Relaxed structures: Sr4Au5Ge3

In Sr4Au5Ge3, one Au atom in 15 (site 4 of 5) was replaced by Zn or In. All runs used one cell of 36 atoms, in which the atoms and the lattice relaxed.

Sr4Au5Ge3 (Cm), relaxed in r2SCAN:
{"group": "Cm", "cell": {"a": 11.127, "b": 4.651, "c": 11.097, "beta": 92.03}, "sites": [["Au", "2a", 0.0189, 0, 0.2829], ["Au", "2a", 0.2107, 0.5, 0.0077], ["Au", "2a", 0.2168, 0, 0.5221], ["Au", "2a", 0.3061, 0.5, 0.4174], ["Au", "2a", 0.4988, 0, 0.7917], ["Ge", "2a", 0.0915, 0.5, 0.2098], ["Ge", "2a", 0.1, 0, 0.7316], ["Ge", "2a", 0.279, 0, 0.9074], ["Sr", "2a", 0.016, 0.5, 0.495], ["Sr", "2a", 0.2966, 0, 0.2193], ["Sr", "2a", 0.2997, 0.5, 0.7105], ["Sr", "2a", 0.4984, 0.5, 0.0011]]}

Sr4Au5Ge3 (Cm), relaxed in HSE06:
{"group": "Cm", "cell": {"a": 11.098, "b": 4.679, "c": 11.06, "beta": 92.54}, "sites": [["Au", "2a", 0.0232, 0, 0.2883], ["Au", "2a", 0.2118, 0, 0.5193], ["Au", "2a", 0.2124, 0.5, 0.0078], ["Au", "2a", 0.2941, 0.5, 0.4059], ["Au", "2a", 0.4995, 0, 0.7935], ["Ge", "2a", 0.0996, 0.5, 0.2177], ["Ge", "2a", 0.1001, 0, 0.7322], ["Ge", "2a", 0.2801, 0, 0.9067], ["Sr", "2a", 0.0013, 0, 0.0035], ["Sr", "2a", 0.0092, 0.5, 0.4978], ["Sr", "2a", 0.2988, 0.5, 0.7094], ["Sr", "2a", 0.3025, 0, 0.2143]]}

Zn substituting for Au (site 4 of 5) in Sr4Au5Ge3 (Cm), 1 in 15, relaxed in r2SCAN:
36
Lattice="-5.5636 6.9702 -0.0113 5.5636 6.9702 0.0113 0.4711 0 -11.0529" pbc="T T T"
Sr 0.47 0 -11.032
Au -2.736 4.647 -10.984
Sr 0.472 4.633 -11.031
Au 2.828 6.97 -10.962
Au -2.736 9.294 -10.984
Sr 0.472 9.307 -11.031
Ge 1.416 2.322 -8.708
Sr -1.855 6.97 -8.706
Ge 1.41 6.97 -8.736
Ge 1.416 11.619 -8.708
Sr 3.671 4.65 -8.602
Sr 3.671 9.29 -8.602
Au 0.493 4.645 -7.914
Au 0.493 9.295 -7.914
Au -4.929 6.97 -7.84
Au -1.984 4.771 -6.409
Au 3.714 6.97 -6.413
Au -1.984 9.169 -6.409
Sr 0.356 2.403 -5.558
Sr 0.447 6.97 -5.594
Sr 0.356 11.538 -5.558
Zn -2.979 6.97 -5.505
Au 2.644 4.626 -5.288
Au 2.644 9.314 -5.288
Sr -2.094 4.636 -3.192
Sr 3.485 6.97 -3.196
Sr -2.094 9.304 -3.192
Ge 1.244 4.653 -2.957
Ge -4.304 6.97 -3.037
Ge 1.244 9.287 -2.957
Au 0.1 2.317 -2.305
Au 0.096 6.97 -2.302
Au 0.1 11.623 -2.305
Ge -2.411 6.97 -1.053
Ge 3.159 4.656 -1.008
Ge 3.159 9.284 -1.008

Zn substituting for Au (site 4 of 5) in Sr4Au5Ge3 (Cm), 1 in 15, relaxed in PBEsol:
36
Lattice="-5.4737 6.9262 0.0237 5.4737 6.9262 -0.0237 0.5326 0 -10.8535" pbc="T T T"
Au -2.625 4.619 -10.79
Sr 0.559 4.607 -10.79
Sr -4.923 6.926 -10.77
Au 2.849 6.926 -10.798
Au -2.625 9.233 -10.79
Sr 0.559 9.246 -10.79
Sr -1.691 6.926 -8.566
Ge 1.54 2.302 -8.489
Sr 3.752 4.595 -8.527
Ge 1.569 6.926 -8.476
Sr 3.752 9.258 -8.527
Ge 1.54 11.55 -8.489
Au 0.598 4.618 -7.682
Au 0.598 9.235 -7.682
Au -4.8 6.926 -7.595
Au 3.548 6.926 -6.464
Au -1.992 4.721 -6.379
Au -1.992 9.131 -6.379
Sr 0.284 2.361 -5.414
Zn -2.969 6.926 -5.439
Sr 0.363 6.926 -5.428
Sr 0.284 11.491 -5.414
Au 2.523 4.598 -5.284
Au 2.523 9.254 -5.284
Sr -2.045 4.603 -3.156
Sr 3.439 6.926 -3.203
Sr -2.045 9.249 -3.156
Ge -4.221 6.926 -2.956
Ge 1.244 4.623 -2.917
Ge 1.244 9.229 -2.917
Au 0.139 2.303 -2.217
Au 0.131 6.926 -2.207
Au 0.139 11.549 -2.217
Ge 3.149 4.628 -1.017
Ge -2.336 6.926 -1.024
Ge 3.149 9.224 -1.017

Zn substituting for Au (site 4 of 5) in Sr4Au5Ge3 (Cm), 1 in 15, relaxed in HSE06:
36
Lattice="-5.5565 7.0173 0.0075 5.5565 7.0173 -0.0075 0.5077 0 -11.0189" pbc="T T T"
Sr 0.54 4.669 -10.982
Sr -5.024 7.017 -10.976
Sr 0.54 9.366 -10.982
Au -2.679 4.678 -10.94
Au 2.879 7.017 -10.929
Au -2.679 9.357 -10.94
Sr -1.771 7.017 -8.701
Ge 1.506 2.332 -8.615
Sr 3.756 4.66 -8.644
Ge 1.53 7.017 -8.61
Sr 3.756 9.374 -8.644
Ge 1.506 11.702 -8.615
Au 0.585 4.679 -7.846
Au -4.892 7.017 -7.772
Au 0.585 9.356 -7.846
Au -2.043 4.779 -6.474
Au 3.592 7.017 -6.541
Au -2.043 9.255 -6.474
Sr 0.31 2.403 -5.518
Zn -2.972 7.017 -5.495
Sr 0.399 7.017 -5.536
Sr 0.31 11.632 -5.518
Au 2.6 4.66 -5.306
Au 2.6 9.374 -5.306
Sr -2.094 4.663 -3.174
Sr 3.475 7.017 -3.205
Sr -2.094 9.372 -3.174
Ge -4.295 7.017 -2.999
Ge 1.249 4.685 -2.95
Ge 1.249 9.35 -2.95
Au 0.107 2.335 -2.281
Au 0.099 7.017 -2.278
Au 0.107 11.7 -2.281
Ge 3.168 4.69 -1.023
Ge -2.397 7.017 -1.043
Ge 3.168 9.345 -1.023

In substituting for Au (site 4 of 5) in Sr4Au5Ge3 (Cm), 1 in 15, relaxed in r2SCAN:
36
Lattice="-5.5898 6.9726 -0.0033 5.5898 6.9726 0.0033 0.489 0 -11.1505" pbc="T T T"
Au -2.736 4.649 -11.076
Sr 0.485 4.636 -11.145
Au 2.871 6.973 -11.093
Sr 6.076 6.973 -11.108
Au -2.736 9.296 -11.076
Sr 0.485 9.309 -11.145
Ge 1.39 6.973 -8.91
Ge 1.439 2.328 -8.819
Sr -1.849 6.973 -8.804
Ge 1.439 11.618 -8.819
Sr 3.677 4.698 -8.669
Sr 3.677 9.248 -8.669
Au 0.463 4.656 -8.043
Au 0.463 9.289 -8.043
Au -4.921 6.973 -7.878
Au -1.94 4.691 -6.488
Au -1.94 9.254 -6.488
Au 3.833 6.973 -6.382
Sr 0.521 6.973 -5.706
Sr 0.35 2.518 -5.625
In -3.079 6.973 -5.554
Sr 0.35 11.427 -5.625
Au 2.689 4.646 -5.278
Au 2.689 9.299 -5.278
Sr -2.108 4.622 -3.187
Sr 3.524 6.973 -3.194
Sr -2.108 9.323 -3.187
Ge 1.249 4.667 -2.973
Ge -4.339 6.973 -2.961
Ge 1.249 9.278 -2.973
Au 0.111 2.329 -2.32
Au 0.099 6.973 -2.343
Au 0.111 11.616 -2.32
Ge 3.166 4.652 -1.01
Ge -2.417 6.973 -1.044
Ge 3.166 9.293 -1.01

In substituting for Au (site 4 of 5) in Sr4Au5Ge3 (Cm), 1 in 15, relaxed in PBEsol:
36
Lattice="-5.4914 6.9352 0.0419 5.4914 6.9352 -0.0419 0.5706 0 -10.9284" pbc="T T T"
Au -2.592 4.626 -10.854
Sr 0.605 4.618 -10.868
Au 2.905 6.935 -10.9
Au -2.592 9.244 -10.854
Sr 0.605 9.252 -10.868
Sr -4.897 6.935 -10.821
Ge 1.592 2.305 -8.564
Sr 3.795 4.62 -8.616
Sr -1.654 6.935 -8.627
Ge 1.619 6.935 -8.563
Sr 3.795 9.25 -8.616
Ge 1.592 11.565 -8.564
Au 0.623 4.632 -7.765
Au 0.623 9.238 -7.765
Au -4.817 6.935 -7.659
Au 3.585 6.935 -6.508
Au -1.944 4.65 -6.446
Au -1.944 9.22 -6.446
Sr 0.262 2.43 -5.463
Sr 0.421 6.935 -5.486
Sr 0.262 11.44 -5.463
In -3 6.935 -5.43
Au 2.541 4.613 -5.302
Au 2.541 9.257 -5.302
Sr 3.468 6.935 -3.227
Sr -2.053 4.581 -3.135
Sr -2.053 9.289 -3.135
Ge 1.249 4.64 -2.936
Ge -4.247 6.935 -2.867
Ge 1.249 9.231 -2.936
Au 0.147 2.32 -2.224
Au 0.133 6.935 -2.235
Au 0.147 11.551 -2.224
Ge 3.158 4.636 -1.03
Ge -2.324 6.935 -1.008
Ge 3.158 9.235 -1.03

In substituting for Au (site 4 of 5) in Sr4Au5Ge3 (Cm), 1 in 15, relaxed in HSE06:
36
Lattice="-5.5771 7.0154 0.0237 5.5771 7.0154 -0.0237 0.5418 0 -11.101" pbc="T T T"
Sr 0.581 4.674 -11.063
Sr 0.581 9.357 -11.063
Au -2.655 4.68 -11.014
Sr -5.008 7.015 -11.029
Au 2.935 7.015 -11.043
Au -2.655 9.35 -11.014
Sr -1.742 7.015 -8.767
Ge 1.547 2.336 -8.711
Sr 3.785 4.679 -8.723
Ge 1.571 7.015 -8.723
Sr 3.785 9.352 -8.723
Ge 1.547 11.695 -8.711
Au 0.573 4.688 -7.943
Au 0.573 9.343 -7.943
Au -4.883 7.015 -7.822
Au 3.664 7.015 -6.564
Au -1.99 4.715 -6.529
Au -1.99 9.316 -6.529
Sr 0.299 2.485 -5.582
Sr 0.456 7.015 -5.614
Sr 0.299 11.545 -5.582
In -3.045 7.015 -5.503
Au 2.628 4.669 -5.314
Au 2.628 9.362 -5.314
Sr -2.104 4.639 -3.162
Sr 3.513 7.015 -3.231
Sr -2.104 9.392 -3.162
Ge 1.257 4.694 -2.963
Ge 1.257 9.337 -2.963
Ge -4.32 7.015 -2.927
Au 0.119 2.345 -2.29
Au 0.106 7.015 -2.31
Au 0.119 11.686 -2.29
Ge 3.18 4.688 -1.035
Ge -2.39 7.015 -1.036
Ge 3.18 9.343 -1.035
